Relaxed structures from a DFT study of these cases:
- an O vacancy with added S near the interface of amorphous HfO2 on amorphous In2O3
- an O vacancy near the interface of amorphous HfO2 on amorphous In2O3

They can include metastable forms and reference structures, such as a clean host or a free molecule. Learned potentials proposed many of the starting structures, and made any amorphous part.

A periodic cell (Hf40In52O157S, charge +3, net moment 1 μB), relaxed in r2SCAN:
250
Lattice="11 0 0 0 11 0 0 0 26.2338" pbc="T T T"
O 10.881 9.469 0.011
Hf 7.721 8.125 0.215
Hf 5.546 5.488 0.323
O 9.528 7.166 0.321
O 5.844 9.477 0.255
O 10.965 4.542 0.44
O 1.066 0.786 0.543
In 1.827 5.617 0.523
In 9.795 0.187 0.634
O 3.858 6.449 0.574
O 7.724 0.86 0.731
O 2.7 3.639 0.977
In 0.742 2.799 1.246
O 2.709 9.572 1.179
In 5.745 0.348 1.384
In 4.363 8.307 1.412
O 3.788 1.246 1.579
O 6.453 7.221 1.649
O 8.629 9.363 1.679
O 9.886 1.962 1.859
In 10.647 8.376 1.904
In 7.925 2.89 2.025
O 5.571 4.609 2.098
O 1.471 7.232 2.095
In 2.121 0.164 2.442
O 6.107 2.023 2.633
In 4.184 3.063 2.679
O 1.069 5.097 2.847
O 8.242 4.778 2.956
O 0.184 10.225 3.039
O 1.377 2.057 3.197
O 5.586 10.181 3.228
In 7.443 9.199 3.346
In 6.49 5.951 3.439
O 4.242 7.556 3.418
In 10.11 5.414 3.556
O 10.051 7.531 3.771
In 10.298 1.504 3.885
In 2.439 6.505 3.875
O 8.257 2.07 4.105
O 3.505 4.531 4.15
O 7.168 7.578 4.501
O 2.638 10.612 4.487
In 6.324 0.995 4.566
O 4.335 2.025 4.641
O 10.476 3.53 4.638
In 1.591 3.672 4.606
In 4.207 9.116 4.858
O 7.84 10.475 4.937
In 0.746 9.63 5.012
O 2.21 8.116 5.323
O 6.398 5.022 5.404
In 8.262 3.63 5.516
O 9.215 5.522 5.623
O 1.321 5.628 5.575
O 10.683 0.525 5.657
In 8.941 7.552 5.679
In 4.773 3.735 5.818
In 3.163 0.917 6.117
O 6.665 2.406 6.236
O 5.054 10.722 6.181
O 1.798 2.601 6.38
O 10.326 8.96 6.473
O 4.582 7.938 6.64
In 8.944 10.634 6.641
In 10.766 4.971 6.938
In 2.61 6.797 7.046
In 5.993 6.364 7.119
O 4.159 5.227 7.232
O 7.532 7.915 7.191
O 9.613 3.162 7.374
In 0.309 1.639 7.497
O 4.163 2.363 7.482
O 1.853 10.943 7.59
In 5.962 1.399 7.899
In 5.687 9.366 7.859
O 1.541 5.068 8.122
O 7.369 10.794 8.106
O 10.038 6.492 8.223
O 10.079 0.169 8.361
In 0.315 9.332 8.507
In 2.961 3.679 8.552
O 7.255 5.198 8.604
O 1.671 7.757 8.667
In 8.243 7.194 9.072
O 5.883 7.7 9.123
O 4.697 10.973 9.063
O 1.469 2.237 9.322
In 8.652 3.528 9.304
In 2.647 0.433 9.567
O 6.59 2.443 9.614
In 0.599 6.071 9.659
O 9.511 8.887 9.683
O 10.384 4.39 10.004
In 8.621 10.856 9.973
O 4.005 4.362 10.175
In 6.004 4.551 10.196
O 1.214 10.14 10.353
O 9.293 1.854 10.61
In 5.549 0.889 10.904
O 6.653 10.059 10.984
In 0.343 2.902 11.064
O 7.845 7.314 11.201
In 5.732 8.065 11.155
O 3.574 1.355 11.254
O 7.784 4.332 11.326
O 0.301 7.147 11.383
O 3.512 7.558 11.436
O 1.639 4.805 11.543
In 1.746 8.629 11.608
O 5.659 5.993 11.761
In 9.572 8.296 11.828
In 3.62 5.413 12.038
O 9.062 10.344 12.039
In 8.299 2.659 12.421
O 6.701 1.316 12.543
O 0.964 1.612 12.711
In 7.589 5.863 12.821
O 10.245 3.682 12.873
In 0.158 5.534 12.916
S 3.693 9.603 12.947
In 3.039 2.274 13.066
O 4.497 3.713 13.137
O 0.246 9.038 13.225
In 7.256 10.4 13.219
In 10.562 0.016 13.27
O 5.818 8.752 13.3
O 9.439 6.81 13.421
O 9.274 1.574 13.986
O 7.284 3.699 14.218
O 1.662 3.89 14.218
O 3.91 6.082 14.185
O 3.67 1.051 14.645
Hf 0.156 2.647 14.594
O 6.49 6.263 14.602
O 8.794 9.319 14.643
O 0.749 6.394 14.727
Hf 5.388 4.35 14.846
Hf 4.74 7.936 14.963
In 2.292 10.49 15.009
O 6.953 0.362 15.147
O 0.507 0.538 15.109
Hf 10.476 8.041 15.105
Hf 2.402 5.479 15.528
Hf 7.997 2.241 15.591
O 1.333 8.756 15.617
O 9.742 3.627 15.652
O 3.629 3.877 15.953
O 6.332 8.459 15.976
O 4.01 9.702 15.986
Hf 5.023 0.647 16.209
O 5.953 2.607 16.224
O 9.274 6.494 16.248
O 3.416 7.135 16.411
Hf 8.15 10.075 16.487
O 9.184 0.843 16.57
O 0.949 2.424 16.594
Hf 7.278 6.812 16.554
O 5.801 5.342 16.749
O 10.119 9.328 16.859
Hf 9.473 4.701 17.312
Hf 0.127 0.769 17.408
O 1.739 5.035 17.38
Hf 2.271 8.46 17.421
O 8.1 3.211 17.47
O 6.319 10.73 17.489
O 3.731 1.151 17.623
Hf 2.617 3.109 17.668
O 1.627 10.418 17.722
O 7.94 8.345 17.809
Hf 6.314 3.963 18.044
O 0.678 7.456 18.127
O 7.746 5.587 18.288
O 4.457 3.428 18.554
O 10.656 4.416 18.822
Hf 9.948 8.597 18.823
O 8.549 10.371 18.794
O 1.542 1.632 18.946
O 10.125 1.545 19.039
Hf 6.628 9.65 19.128
O 3.177 9.024 19.183
Hf 2.982 0.127 19.369
Hf 1.251 5.794 19.405
O 5.888 7.808 19.359
O 2.183 3.863 19.642
O 3.18 6.273 19.572
O 9.103 7.186 19.939
O 5.004 10.652 19.922
O 6.182 4.448 20.102
Hf 0.288 2.89 20.152
O 10.57 9.878 20.229
Hf 7.189 6.385 20.262
Hf 8.984 0.573 20.428
Hf 4.146 3.631 20.535
Hf 4.072 7.665 20.519
O 7.246 1.765 20.588
O 0.559 7.385 20.66
O 3.731 1.662 20.759
O 7.249 10.198 21.042
O 0.34 4.87 21.2
O 1.982 10.713 21.201
O 8.486 5.096 21.301
O 9.629 2.445 21.35
Hf 5.672 0.736 21.543
O 5.51 6.646 21.526
Hf 0.893 9.066 21.739
Hf 7.499 3.454 21.837
Hf 9.951 6.494 21.858
O 1.141 2.423 21.998
O 3.246 4.685 21.989
O 7.839 7.545 22.02
O 2.83 8.033 22.06
O 5.419 2.811 22.157
O 9.37 0.075 22.368
O 10.053 8.486 22.648
O 4.29 10.893 22.729
Hf 2.509 1.016 22.824
Hf 8.087 9.52 22.886
Hf 1.367 4.398 23.03
O 6.502 4.754 23.196
O 0.691 6.411 23.223
Hf 10.274 1.729 23.292
Hf 6.518 6.774 23.408
O 6.819 0.291 23.491
O 8.27 2.761 23.524
Hf 4.49 4.355 23.618
O 6.19 8.803 23.642
O 0.851 0.531 23.816
O 3.038 2.778 23.813
O 1.19 8.979 23.838
O 9.251 6.24 23.925
O 10.823 3.588 24.034
O 4.601 6.389 24.015
Hf 2.656 7.271 24.024
O 2.531 5.184 24.528
Hf 5.053 10.27 24.534
Hf 10.495 7.828 24.706
O 8.602 8.975 24.804
O 3.163 0.379 24.883
O 3.552 8.871 24.949
O 9.385 1.069 25.016
Hf 7.458 1.734 25.088
In 9.41 4.66 25.291
O 6.917 6.526 25.445
O 4.997 3.863 25.526
O 5.507 1.108 25.557
O 1.296 7.322 25.636
Hf 1.798 10.041 25.559
In 3.587 2.209 25.86
O 7.854 3.55 26.17

A periodic cell (Hf40In52O157S, charge +4), relaxed in r2SCAN:
250
Lattice="11 0 0 0 11 0 0 0 26.2338" pbc="T T T"
O 10.889 9.466 0.015
Hf 7.717 8.125 0.223
Hf 5.553 5.48 0.323
O 9.515 7.171 0.323
O 5.822 9.471 0.267
O 1.061 0.794 0.548
O 10.948 4.549 0.473
In 1.817 5.619 0.536
O 3.861 6.444 0.545
In 9.782 0.182 0.624
O 7.71 0.863 0.73
O 2.691 3.646 0.989
O 2.707 9.591 1.158
In 0.739 2.813 1.289
In 5.726 0.344 1.383
In 4.33 8.293 1.397
O 3.773 1.252 1.576
O 6.469 7.211 1.655
O 8.641 9.379 1.671
O 9.884 1.952 1.848
In 10.676 8.368 1.912
In 7.918 2.866 2.02
O 5.54 4.618 2.105
O 1.454 7.2 2.067
In 2.115 0.153 2.438
O 6.089 2.028 2.622
In 4.162 3.069 2.68
O 1.023 4.974 2.92
O 8.177 4.704 3.101
O 0.192 10.212 3.09
O 1.373 2.025 3.231
O 5.595 10.183 3.246
In 7.457 9.188 3.332
O 4.238 7.519 3.404
In 6.414 5.974 3.453
In 10.077 5.402 3.555
O 9.952 7.5 3.724
In 2.384 6.499 3.846
In 10.293 1.441 3.861
O 8.255 1.989 4.071
O 3.472 4.53 4.171
In 6.327 0.979 4.538
O 7.099 7.601 4.523
O 2.686 10.584 4.459
O 4.34 2.026 4.622
O 10.416 3.482 4.631
In 1.54 3.669 4.632
In 4.233 9.084 4.849
O 7.82 10.428 4.964
In 0.799 9.666 5.086
O 2.218 8.097 5.319
In 8.255 3.643 5.41
O 6.367 5.049 5.412
O 1.285 5.629 5.606
O 10.662 0.515 5.665
O 9.216 5.529 5.663
In 8.894 7.554 5.652
In 4.76 3.748 5.804
In 3.165 0.932 6.052
O 6.672 2.434 6.173
O 5.066 10.735 6.227
O 1.782 2.599 6.4
O 10.309 8.924 6.466
O 4.594 7.934 6.64
In 8.939 10.622 6.646
In 10.737 4.994 7.002
In 2.606 6.768 7.039
In 5.992 6.354 7.119
O 7.529 7.906 7.227
O 4.16 5.216 7.278
O 4.165 2.357 7.436
O 9.622 3.151 7.384
O 1.827 10.882 7.415
In 0.277 1.623 7.482
In 5.966 1.391 7.801
In 5.735 9.345 7.844
O 1.543 5.032 8.149
O 7.357 10.803 8.112
O 10.053 6.505 8.338
O 10.088 0.12 8.368
In 2.962 3.639 8.542
In 0.208 9.163 8.498
O 7.245 5.208 8.613
O 1.692 7.711 8.677
O 4.643 0.064 9.106
In 8.203 7.179 9.129
O 5.845 7.73 9.169
In 8.659 3.516 9.3
In 2.581 0.281 9.357
O 1.536 2.131 9.357
O 6.591 2.45 9.532
In 0.647 6.007 9.731
O 9.465 8.871 9.722
O 10.444 4.292 9.975
In 8.636 10.844 9.998
In 5.985 4.539 10.173
O 1.191 10.067 10.249
O 4.009 4.112 10.254
O 9.262 1.838 10.625
In 5.627 0.947 10.794
O 6.65 10.096 10.917
In 0.322 2.81 11.1
In 5.636 8.092 11.204
O 7.782 4.333 11.299
O 7.817 7.338 11.251
O 0.305 7.145 11.407
O 3.492 0.942 11.632
O 1.654 4.795 11.569
In 1.768 8.645 11.61
O 5.646 5.973 11.718
O 3.495 7.58 11.716
In 9.577 8.291 11.864
In 3.624 5.436 12.026
O 8.994 10.323 12.088
S 3.625 10.447 12.333
In 8.274 2.67 12.43
O 6.624 1.357 12.512
O 0.985 1.667 12.785
In 7.599 5.871 12.809
O 10.218 3.7 12.879
In 0.183 5.531 12.964
O 4.506 3.709 13.104
O 0.316 9.056 13.236
In 7.099 10.387 13.156
In 2.907 2.496 13.29
O 5.736 8.762 13.251
O 9.463 6.816 13.46
In 10.296 10.854 13.595
O 9.242 1.612 14.004
O 7.268 3.671 14.21
O 3.99 6.027 14.225
O 1.585 3.974 14.277
Hf 0.103 2.642 14.608
O 6.54 6.242 14.609
O 8.911 9.379 14.643
O 3.585 1.161 14.708
In 2.298 10.466 14.704
Hf 5.396 4.348 14.846
O 0.808 6.436 14.758
Hf 4.888 7.901 14.879
O 6.951 0.338 15.115
O 0.532 0.545 15.145
Hf 10.512 8.01 15.16
Hf 7.967 2.228 15.617
Hf 2.457 5.537 15.579
O 1.346 8.85 15.614
O 4.1 9.725 15.579
O 9.689 3.623 15.666
O 3.621 3.864 15.927
O 6.447 8.457 15.931
Hf 4.995 0.623 16.152
O 5.938 2.584 16.218
O 9.289 6.468 16.279
O 3.428 7.223 16.383
Hf 8.135 10.049 16.501
O 9.183 0.817 16.552
O 0.922 2.454 16.597
Hf 7.306 6.787 16.589
O 5.805 5.325 16.749
O 10.109 9.283 16.882
Hf 9.454 4.666 17.346
Hf 0.142 0.766 17.407
O 1.797 5.042 17.411
Hf 2.218 8.467 17.422
O 8.079 3.17 17.508
O 6.274 10.673 17.457
O 3.717 1.075 17.604
Hf 2.609 3.094 17.663
O 7.941 8.321 17.842
O 1.556 10.378 17.841
Hf 6.297 3.941 18.056
O 0.664 7.428 18.111
O 7.744 5.558 18.307
O 4.45 3.371 18.553
O 10.677 4.402 18.819
O 8.527 10.378 18.778
O 1.555 1.643 18.93
Hf 9.94 8.589 18.851
O 10.132 1.529 19.039
O 3.23 9.015 19.13
Hf 6.61 9.649 19.131
Hf 2.981 0.114 19.372
Hf 1.261 5.782 19.418
O 5.89 7.801 19.359
O 3.181 6.266 19.587
O 2.185 3.853 19.651
O 5.001 10.652 19.936
O 9.097 7.168 19.952
O 6.157 4.446 20.103
Hf 0.29 2.877 20.154
Hf 7.176 6.379 20.276
O 10.522 9.875 20.265
Hf 8.98 0.566 20.431
Hf 4.136 3.619 20.538
Hf 4.068 7.674 20.513
O 7.238 1.764 20.594
O 0.544 7.396 20.644
O 3.715 1.653 20.781
O 7.25 10.193 21.044
O 0.336 4.866 21.204
O 1.966 10.702 21.195
O 8.48 5.085 21.302
O 9.628 2.434 21.35
O 5.498 6.654 21.525
Hf 5.671 0.733 21.557
Hf 7.491 3.449 21.846
Hf 0.877 9.067 21.751
Hf 9.941 6.485 21.859
O 1.135 2.416 22
O 3.242 4.681 21.988
O 7.832 7.532 22.032
O 2.82 8.044 22.052
O 5.412 2.807 22.168
O 9.357 0.079 22.382
O 10.038 8.478 22.655
O 4.282 10.88 22.73
Hf 2.512 1.015 22.816
Hf 8.079 9.52 22.887
Hf 1.374 4.383 23.032
O 6.492 4.762 23.193
O 0.721 6.42 23.188
Hf 10.269 1.728 23.295
Hf 6.49 6.783 23.409
O 6.809 0.298 23.492
O 8.271 2.773 23.534
Hf 4.484 4.354 23.617
O 6.183 8.811 23.645
O 0.852 0.526 23.82
O 3.025 2.782 23.81
O 1.174 8.979 23.844
O 9.286 6.232 23.933
O 10.828 3.584 24.044
O 4.58 6.394 23.998
Hf 2.647 7.272 24.013
O 2.524 5.18 24.531
Hf 5.043 10.272 24.539
Hf 10.47 7.846 24.712
O 8.595 8.987 24.811
O 3.163 0.396 24.875
O 3.528 8.879 24.947
O 9.373 1.07 25.016
Hf 7.447 1.738 25.089
In 9.417 4.652 25.3
O 6.908 6.534 25.438
O 4.993 3.861 25.525
Hf 1.786 10.075 25.537
O 5.498 1.109 25.558
O 1.26 7.28 25.614
In 3.576 2.22 25.862
O 7.843 3.564 26.184

A periodic cell (Hf40In52O157S, charge +4), relaxed in r2SCAN:
250
Lattice="11 0 0 0 11 0 0 0 26.2338" pbc="T T T"
O 10.89 9.485 0
Hf 7.725 8.133 0.217
Hf 5.606 5.469 0.328
O 9.531 7.168 0.297
O 5.842 9.473 0.266
O 10.979 4.569 0.442
In 1.847 5.633 0.504
O 3.906 6.426 0.532
In 9.81 0.208 0.644
O 1.07 0.817 0.552
O 7.73 0.884 0.748
O 2.72 3.656 0.984
O 2.731 9.619 1.146
In 0.76 2.85 1.303
In 5.749 0.343 1.398
In 4.331 8.291 1.36
O 3.801 1.263 1.587
O 6.508 7.184 1.637
O 8.657 9.37 1.668
O 9.903 1.986 1.872
In 10.703 8.352 1.878
In 7.929 2.874 2.031
O 1.484 7.196 2.034
O 5.602 4.593 2.104
In 2.137 0.169 2.437
O 6.119 2.013 2.658
In 4.208 3.064 2.691
O 1.042 4.912 2.894
O 0.206 10.215 3.026
O 8.237 4.717 3.061
O 1.389 2.024 3.228
In 7.483 9.195 3.337
O 5.622 10.184 3.257
In 6.473 5.958 3.446
O 4.264 7.525 3.365
In 10.124 5.402 3.558
O 10.059 7.519 3.748
In 2.417 6.483 3.788
In 10.32 1.49 3.889
O 8.279 2.016 4.11
O 3.531 4.528 4.153
O 7.172 7.583 4.498
O 2.684 10.597 4.482
In 6.351 0.975 4.582
In 1.612 3.657 4.607
O 4.366 2.013 4.657
O 10.479 3.498 4.731
In 4.237 9.084 4.812
In 0.781 9.611 4.979
O 7.858 10.435 4.971
O 2.236 8.093 5.261
O 6.395 5.023 5.413
In 8.259 3.642 5.453
O 1.334 5.635 5.549
O 9.209 5.534 5.611
O 10.743 0.517 5.655
In 8.95 7.563 5.666
In 4.792 3.717 5.83
In 3.219 0.896 6.115
O 6.705 2.402 6.246
O 5.112 10.713 6.204
O 1.886 2.62 6.387
O 10.361 8.953 6.455
O 4.6 7.922 6.6
In 8.997 10.639 6.63
In 10.77 4.967 6.885
In 2.627 6.774 6.981
In 6.001 6.358 7.109
O 4.164 5.21 7.244
O 7.534 7.944 7.177
O 9.657 3.169 7.412
In 0.367 1.687 7.46
O 4.212 2.331 7.513
O 1.929 10.946 7.588
In 5.748 9.366 7.793
In 6.03 1.413 7.937
O 1.523 5.042 8.103
O 9.989 6.463 8.2
O 7.461 10.812 8.196
O 10.2 0.182 8.301
In 2.977 3.68 8.52
In 0.388 9.335 8.45
O 7.233 5.218 8.621
O 1.681 7.734 8.594
In 8.22 7.23 9.071
O 5.89 7.742 9.094
O 4.784 10.959 9.137
O 1.501 2.235 9.322
In 8.698 3.622 9.297
In 2.684 0.436 9.559
In 0.581 6.106 9.59
O 9.545 8.916 9.638
O 6.649 2.432 9.652
In 8.869 10.985 9.899
O 10.389 4.468 10.11
O 4.007 4.257 10.196
In 6.001 4.488 10.201
O 1.252 10.115 10.32
O 9.385 1.936 10.589
In 5.541 0.83 10.96
In 0.387 2.917 11.063
In 5.515 7.958 11.102
O 7.786 7.372 11.185
O 3.545 1.294 11.342
O 7.795 4.381 11.322
O 0.282 7.131 11.344
O 3.416 7.399 11.326
O 1.637 4.713 11.61
In 1.768 8.576 11.57
O 6.227 9.857 11.589
O 5.633 5.959 11.771
In 9.551 8.318 11.769
O 9.038 10.391 11.931
In 3.586 5.381 12.016
In 8.337 2.722 12.413
O 6.784 1.361 12.462
O 0.936 1.596 12.723
In 7.563 5.91 12.8
S 3.575 9.945 12.788
O 10.238 3.682 12.911
In 0.108 5.544 12.86
In 2.983 2.323 13.116
O 4.485 3.711 13.137
O 0.213 9.029 13.169
In 7.337 10.502 13.263
In 10.524 10.998 13.275
O 9.409 6.847 13.389
O 4.527 8.842 13.439
O 9.228 1.558 13.98
O 7.256 3.717 14.233
O 3.862 6.045 14.247
O 1.651 3.839 14.256
Hf 0.117 2.626 14.605
O 6.433 6.312 14.564
O 8.804 9.43 14.56
O 3.672 1.094 14.686
O 0.718 6.379 14.684
Hf 5.35 4.356 14.845
In 2.267 10.501 14.978
O 6.899 0.39 15.145
O 0.474 0.529 15.118
Hf 10.47 8.042 15.053
Hf 4.674 7.796 15.174
Hf 2.331 5.433 15.537
Hf 7.963 2.265 15.604
O 1.32 8.741 15.58
O 9.71 3.61 15.669
O 6.409 8.519 15.828
O 3.607 3.875 15.977
O 3.921 9.657 16.031
Hf 4.985 0.661 16.238
O 5.922 2.621 16.244
O 9.263 6.484 16.207
Hf 7.307 6.838 16.526
O 3.345 7.079 16.521
Hf 8.114 10.077 16.474
O 9.146 0.847 16.57
O 0.92 2.426 16.603
O 5.773 5.415 16.723
O 10.054 9.264 16.8
Hf 9.454 4.703 17.323
Hf 0.085 0.801 17.425
O 1.662 5.011 17.381
Hf 2.212 8.502 17.431
O 8.06 3.234 17.481
O 6.292 10.722 17.484
O 3.688 1.152 17.643
Hf 2.585 3.106 17.694
O 7.884 8.355 17.794
O 1.54 10.425 17.75
Hf 6.275 4.013 18.028
O 0.641 7.463 18.13
O 7.732 5.619 18.261
O 4.434 3.445 18.552
O 10.613 4.431 18.85
Hf 9.922 8.612 18.811
O 8.539 10.375 18.778
O 1.509 1.645 18.963
O 10.086 1.579 19.044
Hf 6.606 9.667 19.138
O 3.139 9.044 19.184
O 5.858 7.831 19.343
Hf 2.948 0.14 19.397
Hf 1.226 5.802 19.411
O 2.16 3.874 19.649
O 3.154 6.279 19.567
O 9.081 7.214 19.927
O 4.982 10.665 19.927
O 6.165 4.475 20.081
Hf 0.259 2.908 20.171
O 10.556 9.888 20.216
Hf 7.17 6.405 20.255
Hf 8.963 0.588 20.433
Hf 4.134 3.65 20.536
Hf 4.049 7.676 20.503
O 7.232 1.782 20.591
O 0.539 7.39 20.662
O 3.711 1.679 20.764
O 7.242 10.221 21.04
O 0.324 4.883 21.213
O 1.955 10.739 21.214
O 8.47 5.115 21.281
O 9.607 2.46 21.364
Hf 5.657 0.757 21.546
O 5.497 6.668 21.503
Hf 0.875 9.081 21.732
Hf 7.491 3.472 21.84
Hf 9.931 6.508 21.856
O 1.121 2.437 22.009
O 3.232 4.703 21.983
O 7.825 7.562 22.013
O 2.815 8.063 22.043
O 5.406 2.835 22.147
O 9.369 0.092 22.369
O 10.04 8.503 22.638
O 4.278 10.912 22.732
Hf 2.5 1.042 22.835
Hf 8.078 9.542 22.888
Hf 1.363 4.407 23.037
O 6.489 4.782 23.179
O 0.708 6.443 23.204
Hf 10.26 1.752 23.307
Hf 6.491 6.803 23.394
O 6.809 0.318 23.491
O 8.254 2.783 23.532
Hf 4.479 4.381 23.614
O 6.182 8.832 23.635
O 0.848 0.563 23.847
O 3.025 2.807 23.812
O 1.18 9.014 23.826
O 9.273 6.256 23.913
O 10.809 3.614 24.037
O 4.577 6.422 23.965
Hf 2.652 7.301 24.001
O 2.529 5.207 24.526
Hf 5.05 10.294 24.535
Hf 10.484 7.864 24.694
O 8.6 8.996 24.799
O 3.171 0.417 24.879
O 3.539 8.898 24.942
O 9.372 1.087 25.026
Hf 7.452 1.761 25.101
In 9.418 4.701 25.313
O 6.918 6.547 25.416
O 5.014 3.869 25.508
Hf 1.788 10.094 25.538
O 5.513 1.113 25.575
O 1.281 7.323 25.607
In 3.593 2.234 25.867
O 7.844 3.594 26.188

A periodic cell (Hf40In52O157S, charge +4), relaxed in r2SCAN:
250
Lattice="11 0 0 0 11 0 0 0 26.2338" pbc="T T T"
Hf 7.707 8.096 0.237
Hf 5.569 5.46 0.299
O 9.515 7.136 0.294
O 5.801 9.446 0.285
O 10.93 4.546 0.415
O 3.858 6.406 0.478
O 1.019 0.825 0.562
In 1.763 5.652 0.632
In 9.798 0.197 0.685
O 7.7 0.853 0.772
O 2.683 3.664 0.975
O 2.754 9.716 1.098
In 4.208 8.264 1.33
In 5.694 0.33 1.416
In 0.721 2.866 1.353
O 3.766 1.288 1.599
O 6.481 7.127 1.587
O 8.655 9.351 1.656
O 9.861 1.987 1.919
In 10.748 8.334 1.877
In 7.89 2.874 2.048
O 1.572 7.299 2.045
O 5.582 4.587 2.078
In 2.101 0.174 2.447
O 6.091 2.005 2.667
In 4.197 3.077 2.688
O 0.981 4.806 2.853
O 0.19 10.195 3.039
O 8.174 4.702 3.158
O 1.328 1.984 3.267
In 7.487 9.273 3.326
O 5.607 10.214 3.292
In 6.324 6.033 3.433
O 4.303 7.49 3.352
In 10.111 5.381 3.548
In 2.38 6.475 3.749
O 10.054 7.488 3.717
In 10.272 1.514 3.955
O 8.235 2.026 4.134
O 3.516 4.55 4.129
O 7.136 7.637 4.442
O 2.682 10.605 4.495
In 6.334 0.995 4.623
In 1.601 3.642 4.576
O 4.348 2.045 4.669
In 4.247 9.09 4.791
O 10.435 3.517 4.851
In 0.781 9.61 4.99
O 7.88 10.456 4.99
O 2.257 8.096 5.218
In 8.141 3.758 5.332
O 6.324 5.099 5.398
O 1.329 5.64 5.509
In 8.914 7.608 5.573
O 10.732 0.512 5.697
O 9.185 5.584 5.656
In 4.755 3.744 5.841
In 3.212 0.923 6.117
O 5.113 10.756 6.197
O 6.674 2.484 6.271
O 1.877 2.638 6.38
O 10.366 8.919 6.466
O 4.608 7.962 6.605
In 9.009 10.605 6.673
In 10.793 4.906 6.795
In 2.631 6.78 6.907
In 5.987 6.391 7.142
O 7.559 7.989 7.142
O 4.134 5.243 7.221
In 0.36 1.722 7.486
O 4.187 2.355 7.558
O 9.797 3.222 7.63
O 1.935 10.981 7.609
In 5.722 9.429 7.799
In 6.044 1.486 7.991
O 1.488 5.075 8.103
O 7.478 10.858 8.214
O 10.217 0.191 8.348
O 9.809 6.098 8.424
O 1.643 7.772 8.454
In 0.483 9.455 8.488
In 2.977 3.744 8.553
O 7.172 5.253 8.639
In 8.192 7.34 9.051
O 5.939 7.789 9.082
O 4.796 10.941 9.142
O 1.503 2.28 9.331
In 8.982 4.136 9.352
In 2.744 0.497 9.542
In 0.603 6.271 9.522
O 9.646 8.885 9.617
O 6.453 2.375 9.806
In 8.861 0.028 9.928
O 4.011 4.553 10.13
In 6.031 4.428 10.226
O 1.395 10.119 10.374
O 9.414 2.022 10.563
O 10.638 4.686 10.552
In 5.539 0.831 11.023
In 0.376 2.808 11.072
In 5.678 7.985 11.109
O 7.904 7.38 11.187
O 3.555 1.449 11.25
O 7.899 4.399 11.276
O 0.578 7.178 11.38
O 6.49 9.881 11.409
O 3.599 7.612 11.515
In 9.725 8.281 11.724
O 5.75 5.966 11.791
In 1.944 8.755 11.815
O 9.215 10.365 11.923
O 1.911 4.391 11.954
In 3.687 5.532 12.017
In 8.388 2.706 12.382
O 6.861 1.323 12.511
In 0.154 5.474 12.71
O 0.948 1.566 12.758
In 7.663 5.908 12.807
In 2.856 2.601 12.865
S 3.96 10.325 12.94
O 10.278 3.631 13.012
O 4.561 3.679 13.151
In 7.472 10.442 13.199
O 9.519 6.83 13.339
O 0.316 9.005 13.264
In 10.636 10.966 13.331
O 4.859 9.174 13.586
O 9.251 1.492 13.99
O 3.744 0.43 14.121
O 7.314 3.766 14.185
O 3.917 6.085 14.206
O 1.717 3.685 14.497
O 0.796 6.359 14.562
O 6.492 6.359 14.566
O 8.893 9.358 14.614
Hf 0.1 2.587 14.688
Hf 5.403 4.388 14.797
O 6.954 0.286 15.08
Hf 10.595 7.989 15.067
O 0.488 0.505 15.194
Hf 4.736 7.837 15.152
Hf 7.967 2.25 15.545
Hf 2.366 5.45 15.505
O 9.65 3.587 15.669
O 1.408 8.673 15.728
In 2.264 10.634 15.682
O 6.444 8.51 15.905
O 3.714 3.98 16.036
Hf 5.134 0.518 16.107
O 5.921 2.541 16.096
O 4.051 9.618 16.133
O 9.314 6.465 16.218
Hf 7.349 6.81 16.527
O 3.421 7.05 16.503
Hf 8.161 10.037 16.482
O 9.105 0.852 16.597
O 5.819 5.383 16.706
O 3.379 1.219 16.785
O 0.729 2.371 16.759
O 10.133 9.417 16.911
Hf 9.419 4.648 17.334
O 1.579 4.976 17.285
Hf 10.981 0.659 17.508
Hf 2.549 3.064 17.543
O 7.987 3.188 17.462
O 6.314 10.799 17.485
Hf 2.271 8.271 17.62
O 7.93 8.338 17.81
O 1.62 10.315 17.819
Hf 6.186 3.912 17.968
O 0.548 7.384 18.113
O 7.724 5.571 18.253
O 4.431 3.019 18.528
O 8.499 10.364 18.831
O 10.573 4.35 18.854
Hf 9.905 8.57 18.851
O 1.592 1.557 18.985
O 10.104 1.511 19.102
Hf 6.567 9.682 19.152
O 2.999 6.457 19.276
O 3.171 9.03 19.313
Hf 1.133 5.726 19.38
O 5.826 7.849 19.381
Hf 2.87 0.061 19.581
O 2.183 3.867 19.551
O 4.975 10.797 19.84
O 9.042 7.157 19.936
O 6.029 4.445 19.968
Hf 0.291 2.842 20.179
Hf 7.134 6.354 20.214
O 10.56 9.851 20.229
Hf 8.932 0.564 20.484
Hf 4.105 3.516 20.494
Hf 4.003 7.547 20.527
O 7.227 1.746 20.628
O 0.483 7.328 20.635
O 3.613 1.6 20.907
O 7.169 10.185 21.06
O 0.309 4.815 21.18
O 8.403 5.061 21.253
O 1.916 10.652 21.276
O 9.616 2.417 21.38
O 5.471 6.562 21.48
Hf 5.641 0.717 21.593
Hf 0.833 8.971 21.763
Hf 7.476 3.42 21.88
O 3.224 4.669 21.881
Hf 9.878 6.451 21.859
O 1.118 2.385 22.009
O 7.78 7.53 21.993
O 2.77 7.956 22.043
O 5.398 2.791 22.114
O 9.333 0.044 22.397
O 9.999 8.444 22.631
O 4.256 10.822 22.733
Hf 2.507 1.014 22.879
Hf 8.038 9.491 22.909
Hf 1.336 4.383 23.017
O 6.465 4.732 23.179
O 0.64 6.394 23.186
Hf 10.245 1.706 23.335
Hf 6.493 6.753 23.393
O 6.776 0.286 23.499
O 8.242 2.746 23.554
Hf 4.439 4.375 23.579
O 6.155 8.787 23.644
O 3.011 2.791 23.79
O 1.148 8.964 23.836
O 0.831 0.529 23.874
O 9.197 6.208 23.891
O 10.788 3.583 24.011
O 4.571 6.405 23.951
Hf 2.618 7.255 24.049
O 2.532 5.176 24.451
Hf 5.027 10.246 24.57
Hf 10.46 7.805 24.706
O 8.573 8.948 24.796
O 3.161 0.418 24.874
O 3.502 8.876 24.952
O 9.35 1.057 25.051
Hf 7.426 1.729 25.141
In 9.383 4.66 25.294
O 6.91 6.511 25.399
O 4.991 3.848 25.468
Hf 1.744 10.11 25.539
O 5.489 1.085 25.589
O 1.239 7.253 25.606
In 3.568 2.242 25.877
O 7.816 3.56 26.197
O 10.869 9.465 26.231
